Relaxed structures from a DFT study of the gas-phase reaction SiCl(CH3)3 + Si(O)(OSiH3)3 → SiCl(CH2)(CH3)2 + Si(OH)(OSiH3)3; second reactant: a molecular model of a non-bridging oxygen, surface modeled: silica

They can include metastable forms and fragments. Learned potentials proposed many of the starting structures.

The products' complex (3 C, 1 Cl, 18 H, 4 O and 5 Si atoms, doublet), relaxed in ωB97X-D3(BJ):
31
pbc="F F F"
C 1.233 0.845 4.207
H 0.399 1.23 4.814
H 1.999 1.632 4.139
H 1.67 -0.021 4.73
Si 0.646 0.348 2.517
C -0.751 -0.836 2.604
H -1.034 -1.475 1.762
H -1.778 1.018 0.252
H -1.411 -0.89 3.477
C 2.02 -0.233 1.413
H 1.665 -0.365 0.381
H 2.422 -1.193 1.774
H 2.837 0.504 1.397
Cl -0.105 2.107 1.634
O -2.117 0.519 -0.503
Si -1.035 -0.301 -1.398
O 0.331 0.552 -1.611
Si 0.829 2.087 -1.919
H 2.045 2.355 -1.115
H -0.237 3.061 -1.576
H 1.155 2.208 -3.363
O -0.619 -1.699 -0.689
Si 0.454 -2.924 -0.88
H 1.69 -2.435 -1.543
H -0.15 -4.006 -1.696
H 0.789 -3.448 0.468
O -1.739 -0.626 -2.821
Si -2.612 0.292 -3.872
H -4.048 0.277 -3.504
H -2.437 -0.274 -5.231
H -2.109 1.692 -3.848

The reactants' complex (3 C, 1 Cl, 18 H, 4 O and 5 Si atoms, doublet), relaxed in ωB97X-D3(BJ):
31
pbc="F F F"
C 2.402 -0.504 -0.119
H 3.422 -0.741 0.228
H 2.014 0.332 0.479
H 2.462 -0.185 -1.17
Si 1.323 -2.003 0.063
C 1.897 -3.395 -1.03
H 2.903 -3.728 -0.724
H 1.216 -4.257 -0.963
H 1.947 -3.076 -2.082
C 1.119 -2.541 1.826
H 2.097 -2.825 2.25
H 0.448 -3.411 1.896
H 0.698 -1.724 2.429
Cl -0.595 -1.508 -0.649
O -0.463 0.414 1.441
Si -1.181 1.522 0.424
O -0.298 1.799 -0.904
Si -0.348 1.449 -2.511
H -0.283 2.73 -3.259
H -1.6 0.734 -2.856
H 0.825 0.619 -2.874
O -2.676 1.088 0.011
Si -3.762 -0.136 0.173
H -3.407 -0.997 1.326
H -5.098 0.472 0.391
H -3.784 -0.939 -1.074
O -1.201 2.863 1.332
Si -0.232 4.19 1.453
H -0.599 4.905 2.698
H -0.44 5.078 0.283
H 1.194 3.777 1.511
